Relaxed structures: Immm LiC(101) on C2/m In2Ge2O7(110)

5 cells of LiC(101) on 3 of In2Ge2O7(110), with [010] along [001]; the film is strained by +3.6% and +1.6% in the plane and −0.8% along its normal. The learned potential PET-MAD placed the film on the substrate, for up to three pairs of terminations. DFT then relaxed up to 6 Å on each side of the interface, with the rest of the substrate held and the rest of the film rigid, and the same atoms of each slab alone.

The interface (70 C, 24 Ge, 24 In, 70 Li and 84 O atoms), relaxed in r2SCAN+rVV10:
272
Lattice="4.9385 0 0 -2.142 16.4549 0 0 0 56" pbc="T T F"
O -0.174 2.613 7.515
O -0.888 8.098 7.515
O -1.602 13.583 7.515
O 2.97 0.142 7.774
O 2.256 5.627 7.774
O 1.542 11.112 7.774
In 1.258 3.894 8.296
In 0.544 9.379 8.296
In -0.17 14.864 8.296
Ge 3.795 1.515 8.495
Ge 3.08 7 8.495
Ge 2.367 12.485 8.495
O 2.626 2.593 9.32
O 1.912 8.078 9.32
O 1.198 13.563 9.32
O -0.031 0.961 9.731
O -0.745 6.446 9.731
O -1.459 11.931 9.731
O 0.613 4.074 10.268
O -0.101 9.559 10.268
O -0.815 15.044 10.268
Ge -0.31 5.358 11.019
Ge -1.024 10.843 11.019
Ge -1.738 16.328 11.019
In 2.067 2.867 11.391
In 1.353 8.352 11.391
In 0.639 13.837 11.391
O 3.224 4.682 11.819
O 2.51 10.167 11.819
O 1.796 15.652 11.819
O 1.342 0.969 12.018
O 0.627 6.454 12.018
O -0.087 11.939 12.018
O 3.503 2.071 12.903
O 0.866 3.906 12.887
O 2.789 7.556 12.903
O 0.152 9.391 12.887
O 2.075 13.041 12.903
O -0.562 14.876 12.887
In 2.796 0.142 13.429
In 2.082 5.627 13.429
In 1.368 11.112 13.429
Ge 4.475 3.225 13.805
Ge 3.761 8.71 13.805
Ge 3.047 14.195 13.805
O 3.503 4.422 14.648
O 2.789 9.907 14.648
O 2.075 15.392 14.648
O 0.327 2.309 15.038
O -0.387 7.794 15.038
O -1.101 13.279 15.038
O 2.09 0.197 15.428
O 1.376 5.682 15.428
O 0.662 11.167 15.428
Ge 1.118 1.394 16.271
Ge 0.404 6.879 16.271
Ge -0.31 12.364 16.271
In 2.796 4.477 16.647
In 2.082 9.962 16.647
In 1.368 15.447 16.647
O 4.726 0.713 17.189
O 2.09 2.547 17.173
O 4.013 6.198 17.189
O 1.376 8.032 17.173
O 3.299 11.683 17.189
O 0.662 13.517 17.173
O 2.294 0.009 18.137
O 1.58 5.494 18.137
O 0.866 10.979 18.137
O 4.217 3.659 18.153
O 3.503 9.144 18.153
O 2.789 14.629 18.153
In 3.511 1.73 18.679
In 2.796 7.215 18.679
In 2.082 12.7 18.679
Ge 0.25 4.813 19.055
Ge -0.464 10.298 19.055
Ge -1.178 15.783 19.055
O -0.007 0.525 19.898
O -0.721 6.01 19.898
O -1.435 11.495 19.898
O 1.041 3.897 20.288
O 0.327 9.382 20.288
O -0.387 14.867 20.288
O 2.804 1.784 20.678
O 2.09 7.269 20.678
O 1.376 12.754 20.678
Ge 1.832 2.982 21.521
Ge 1.118 8.467 21.521
Ge 0.404 13.952 21.521
In 4.224 0.58 21.897
In 3.511 6.065 21.897
In 2.797 11.55 21.897
O 0.502 2.301 22.439
O 2.804 4.135 22.423
O -0.212 7.786 22.439
O 2.09 9.62 22.423
O -0.926 13.271 22.439
O 1.376 15.105 22.423
O -0.668 10.742 23.226
O 0.011 5.274 23.327
O -1.409 16.233 23.303
O 3.065 1.546 23.51
O 2.336 7.051 23.451
O 1.655 12.479 23.54
In 4.27 3.348 23.926
In 3.578 8.828 23.861
In 2.846 14.31 23.916
Ge 1.656 0.879 24.322
Ge 0.955 6.391 24.312
Ge 0.207 11.832 24.291
O 0.029 7.63 25.135
O -0.708 13.062 25.129
O 0.726 2.108 25.157
O 1.5 5.268 25.515
O 0.518 10.6 25.509
O -0.027 16.168 25.533
O 2.92 9.061 25.811
O 3.746 3.679 25.944
O 2.276 14.587 25.918
Ge 1.761 10.1 26.601
Ge 2.608 4.766 26.749
Ge 1.108 15.637 26.73
In -0.72 8.008 27.11
In -1.451 13.34 27.12
In 0.032 2.423 27.15
O 2.552 11.446 27.34
O 4.096 0.469 27.532
O 3.448 6.081 27.539
O 0.22 14.498 27.708
O 1.649 3.726 27.76
O 1.028 9.036 27.777
Li 2.42 11.056 29.124
C 3.643 8.816 29.208
C 4.354 2.771 29.262
Li 0.958 4.332 29.329
C 2.927 13.278 29.349
Li 4.258 0.549 29.435
Li 3.547 6.561 29.364
Li 0.017 14.391 29.498
Li 1.249 8.332 29.606
C -1.193 9.641 30.141
C 0.535 6.18 30.299
C 4.038 2.981 30.448
C 1.779 6.078 30.377
C 2.285 12.995 30.384
C -0.922 16.251 30.439
C 0.328 16.223 30.47
Li 2.011 1.879 31.031
Li -0.928 11.623 31.093
Li 2.203 15.237 31.143
Li 3.713 5.13 31.196
Li -0.915 9.329 32.449
Li 4.099 2.925 32.648
Li 1.459 6.293 32.581
Li 1.801 12.781 32.56
Li -0.5 16.084 32.668
C 0.943 8.409 33.248
C -0.079 11.725 33.181
C 0.987 1.849 33.284
C 2.239 1.847 33.288
C -0.331 5.105 33.339
C 3.354 5.111 33.332
C 2.195 8.4 33.285
C -1.328 11.647 33.25
C 1.298 14.952 33.324
C 2.55 14.989 33.313
Li 1.714 10.552 33.931
Li 4.072 0.755 33.988
Li 1.543 4.081 33.997
Li -0.899 7.35 33.999
Li -0.594 13.89 33.989
Li 1.526 1.679 35.553
Li 4.061 4.97 35.553
Li 1.657 8.261 35.553
Li -0.747 11.552 35.553
Li 1.788 14.843 35.553
C 3.357 0.534 36.245
C 4.604 0.656 36.246
C 0.953 3.825 36.245
C 2.2 3.947 36.246
C 3.488 7.116 36.245
C -0.203 7.238 36.246
C 1.084 10.407 36.245
C 2.331 10.529 36.246
C -1.319 13.698 36.245
C -0.073 13.82 36.246
Li 4.038 2.79 36.939
Li 1.635 6.081 36.939
Li -0.769 9.372 36.939
Li 1.765 12.663 36.939
Li -0.638 15.954 36.939
Li 3.971 0.436 38.503
Li 1.567 3.727 38.503
Li -0.837 7.018 38.503
Li 1.698 10.309 38.503
Li -0.706 13.6 38.503
C 3.398 2.582 39.195
C -0.293 2.704 39.196
C 0.994 5.873 39.195
C 2.241 5.995 39.196
C 3.529 9.164 39.195
C -0.163 9.287 39.196
C 1.125 12.455 39.195
C 2.372 12.577 39.196
C -1.279 15.746 39.195
C -0.032 15.868 39.196
Li 1.544 1.548 39.889
Li 4.079 4.838 39.889
Li 1.675 8.13 39.889
Li -0.729 11.42 39.889
Li 1.806 14.711 39.889
Li 4.011 2.484 41.453
Li 1.607 5.775 41.453
Li -0.796 9.066 41.453
Li 1.738 12.357 41.453
Li -0.665 15.648 41.453
C 0.904 1.339 42.145
C 2.151 1.462 42.146
C 3.439 4.63 42.145
C -0.253 4.753 42.146
C 1.035 7.921 42.145
C 2.282 8.044 42.146
C -1.369 11.212 42.145
C -0.122 11.335 42.146
C 1.166 14.503 42.145
C 2.413 14.626 42.146
Li 3.989 0.305 42.839
Li 1.585 3.596 42.839
Li -0.819 6.887 42.839
Li 1.716 10.178 42.839
Li -0.688 13.469 42.839
Li 1.501 1.253 44.399
Li 4.035 4.544 44.399
Li 1.631 7.835 44.399
Li -0.772 11.126 44.399
Li 1.762 14.417 44.399
C 3.33 0.156 45.086
C 4.58 0.178 45.087
C 0.926 3.447 45.086
C 2.176 3.469 45.087
C 3.461 6.738 45.086
C -0.228 6.76 45.087
C 1.057 10.029 45.086
C 2.307 10.051 45.087
C -1.347 13.32 45.086
C -0.097 13.342 45.087
Li 4.015 2.363 45.79
Li 1.611 5.654 45.79
Li -0.793 8.945 45.79
Li 1.742 12.236 45.79
Li -0.662 15.527 45.79
Li 3.948 0.032 47.37
Li 1.544 3.323 47.37
Li -0.86 6.614 47.37
Li 1.675 9.905 47.37
Li -0.729 13.196 47.37
C 4.618 2.2 48.049
C 2.214 5.491 48.049
C -0.19 8.782 48.049
C 2.345 12.073 48.049
C -0.059 15.364 48.049
C 3.367 2.186 48.053
C 0.963 5.477 48.053
C 3.498 8.768 48.053
C 1.094 12.059 48.053
C -1.31 15.35 48.053
Li 1.508 1.046 48.517
Li 4.043 4.337 48.517
Li 1.639 7.628 48.517
Li -0.765 10.919 48.517
Li 1.77 14.21 48.517

The strained slab of Immm LiC(101) alone (70 C and 70 Li atoms), relaxed in r2SCAN+rVV10:
140
Lattice="4.9385 0 0 -2.142 16.4549 0 0 0 32" pbc="T T F"
Li 3.994 0.93 6.671
Li 1.59 4.221 6.672
Li -0.814 7.512 6.672
Li 1.721 10.803 6.672
Li -0.683 14.094 6.671
C -0.27 3.093 7.132
C 3.416 3.081 7.138
C 1.012 6.372 7.138
C 2.265 6.384 7.132
C -0.139 9.675 7.132
C 3.547 9.663 7.138
C 1.143 12.954 7.138
C 2.396 12.966 7.132
C -1.261 16.245 7.138
C -0.008 16.257 7.132
Li 1.556 1.976 7.826
Li 4.09 5.266 7.826
Li 1.686 8.557 7.826
Li -0.718 11.848 7.826
Li 1.817 15.139 7.826
Li 4.03 2.932 9.409
Li 1.626 6.223 9.409
Li -0.778 9.514 9.409
Li 1.757 12.805 9.409
Li -0.647 16.096 9.409
C 0.921 1.836 10.097
C 2.174 1.851 10.096
C -0.23 5.142 10.096
C 3.456 5.127 10.097
C 1.052 8.418 10.097
C 2.305 8.432 10.096
C -1.352 11.709 10.097
C -0.099 11.723 10.096
C 1.183 15 10.097
C 2.436 15.014 10.096
Li 4.002 0.761 10.791
Li 1.598 4.052 10.791
Li -0.806 7.343 10.791
Li 1.729 10.634 10.791
Li -0.675 13.925 10.791
Li 1.521 1.692 12.357
Li 4.055 4.983 12.357
Li 1.652 8.274 12.357
Li -0.752 11.565 12.357
Li 1.782 14.856 12.357
C 3.352 0.547 13.049
C 0.948 3.838 13.049
C 3.483 7.129 13.049
C 1.079 10.42 13.049
C -1.325 13.711 13.049
C 4.599 0.67 13.05
C 2.195 3.961 13.05
C -0.209 7.252 13.05
C 2.326 10.543 13.05
C -0.078 13.834 13.05
Li 4.033 2.804 13.744
Li 1.629 6.095 13.744
Li -0.774 9.386 13.744
Li 1.76 12.677 13.744
Li -0.644 15.968 13.744
Li 3.965 0.45 15.307
Li 1.562 3.74 15.307
Li -0.842 7.032 15.307
Li 1.692 10.322 15.307
Li -0.711 13.613 15.307
C 3.393 2.595 15.999
C -0.299 2.718 16
C 0.989 5.886 15.999
C 2.236 6.009 16
C 3.524 9.177 15.999
C -0.168 9.3 16
C 1.12 12.468 15.999
C 2.367 12.591 16
C -1.284 15.759 15.999
C -0.037 15.882 16
Li 1.539 1.561 16.694
Li 4.074 4.852 16.694
Li 1.67 8.143 16.694
Li -0.734 11.434 16.694
Li 1.801 14.725 16.694
Li 4.006 2.498 18.257
Li 1.602 5.789 18.257
Li -0.802 9.08 18.257
Li 1.733 12.371 18.257
Li -0.671 15.662 18.257
C 0.899 1.352 18.949
C 3.434 4.643 18.949
C 1.03 7.934 18.949
C -1.374 11.225 18.949
C 1.161 14.516 18.949
C 2.146 1.475 18.95
C -0.258 4.766 18.95
C 2.277 8.057 18.95
C -0.127 11.348 18.95
C 2.408 14.639 18.95
Li 3.984 0.318 19.644
Li 1.58 3.609 19.644
Li -0.824 6.9 19.644
Li 1.711 10.191 19.644
Li -0.693 13.482 19.644
Li 1.495 1.266 21.203
Li 4.03 4.558 21.203
Li 1.626 7.848 21.203
Li -0.778 11.139 21.203
Li 1.757 14.43 21.203
C 3.325 0.169 21.89
C 4.575 0.191 21.892
C 0.921 3.46 21.89
C 2.171 3.482 21.892
C -0.233 6.773 21.892
C 3.456 6.751 21.89
C 1.052 10.042 21.89
C 2.302 10.064 21.892
C -1.352 13.333 21.89
C -0.102 13.355 21.892
Li 4.01 2.376 22.595
Li 1.606 5.667 22.595
Li -0.798 8.958 22.595
Li 1.737 12.249 22.595
Li -0.667 15.54 22.595
Li 3.943 0.045 24.174
Li 1.539 3.337 24.174
Li 4.074 6.628 24.174
Li 1.67 9.918 24.174
Li -0.734 13.209 24.174
C 3.362 2.2 24.857
C 4.613 2.214 24.854
C 0.958 5.49 24.857
C 2.209 5.505 24.854
C -0.195 8.796 24.854
C 3.493 8.781 24.857
C 1.089 12.072 24.857
C 2.34 12.086 24.854
C -1.315 15.364 24.857
C -0.064 15.377 24.854
Li 1.503 1.06 25.322
Li 4.038 4.351 25.322
Li 1.634 7.642 25.322
Li -0.77 10.932 25.322
Li 1.765 14.223 25.322
